Relaxed crystal structures

Co3Ir2Ga4Al2 (P-3m1), relaxed in PBEsol:
{"group": "P-3m1", "cell": {"a": 4.097, "c": 10.087}, "sites": [["Co", "1a", 0, 0, 0], ["Co", "2d", "1/3", "2/3", 0.8373], ["Ir", "2d", "1/3", "2/3", 0.324], ["Ga", "2d", "1/3", "2/3", 0.0742], ["Ga", "2c", 0, 0, 0.2513], ["Al", "2d", "1/3", "2/3", 0.574]]}

Co6Ir2Ga7Al2 (P-3m1), relaxed in PBEsol:
{"group": "P-3m1", "cell": {"a": 4.058, "c": 15.082}, "sites": [["Ga", "1a", 0, 0, 0], ["Co", "2d", "1/3", "2/3", 0.0528], ["Ga", "2d", "1/3", "2/3", 0.891], ["Co", "2c", 0, 0, 0.1616], ["Ga", "2d", "1/3", "2/3", 0.2143], ["Co", "2d", "1/3", "2/3", 0.7314], ["Al", "2c", 0, 0, 0.33], ["Ir", "2d", "1/3", "2/3", 0.3803], ["Ga", "2d", "1/3", "2/3", 0.5496]]}

Co3Ir2Zn2Ga4 (P-3m1), relaxed in PBEsol:
{"group": "P-3m1", "cell": {"a": 4.102, "c": 10.061}, "sites": [["Co", "1a", 0, 0, 0], ["Co", "2d", "1/3", "2/3", 0.8333], ["Ir", "2d", "1/3", "2/3", 0.3182], ["Ga", "2d", "1/3", "2/3", 0.0716], ["Ga", "2c", 0, 0, 0.2523], ["Zn", "2d", "1/3", "2/3", 0.5708]]}

Co3Ir2Ga4Al (C2/m), relaxed in r2SCAN:
{"group": "C2/m", "cell": {"a": 8.291, "b": 5.878, "c": 10.476, "beta": 99.98}, "sites": [["Al", "4i", 0.1489, 0, 0.1074], ["Ga", "4i", 0.6509, 0, 0.1111], ["Ir", "8j", 0.3985, 0.2497, 0.1037], ["Ga", "4i", 0.4471, 0, 0.3116], ["Ga", "4i", 0.9518, 0, 0.3108], ["Co", "8j", 0.1968, 0.2505, 0.3054], ["Ga", "4i", 0.2497, 0, 0.5002], ["Co", "4h", 0, 0.2499, 0.5]]}

Co6Ir4Zn2Ga7Al (C2/m), relaxed in PBEsol:
{"group": "C2/m", "cell": {"a": 8.217, "b": 11.777, "c": 10.424, "beta": 101.38}, "sites": [["Al", "4i", 0.1513, 0, 0.1068], ["Ga", "4i", 0.6529, 0, 0.1095], ["Zn", "8j", 0.1519, 0.2489, 0.1072], ["Ir", "8j", 0.4019, 0.1235, 0.1068], ["Ir", "8j", 0.9016, 0.1235, 0.1066], ["Ga", "4i", 0.4505, 0, 0.3109], ["Ga", "4i", 0.955, 0, 0.311], ["Ga", "8j", 0.4521, 0.2497, 0.3085], ["Co", "8j", 0.2022, 0.1247, 0.3097], ["Co", "8j", 0.7026, 0.1242, 0.3095], ["Ga", "4i", 0.25, 0, 0.5004], ["Ga", "4f", 0.25, 0.25, 0.5], ["Co", "4h", 0, 0.126, 0.5], ["Co", "4h", 0, 0.3743, 0.5]]}
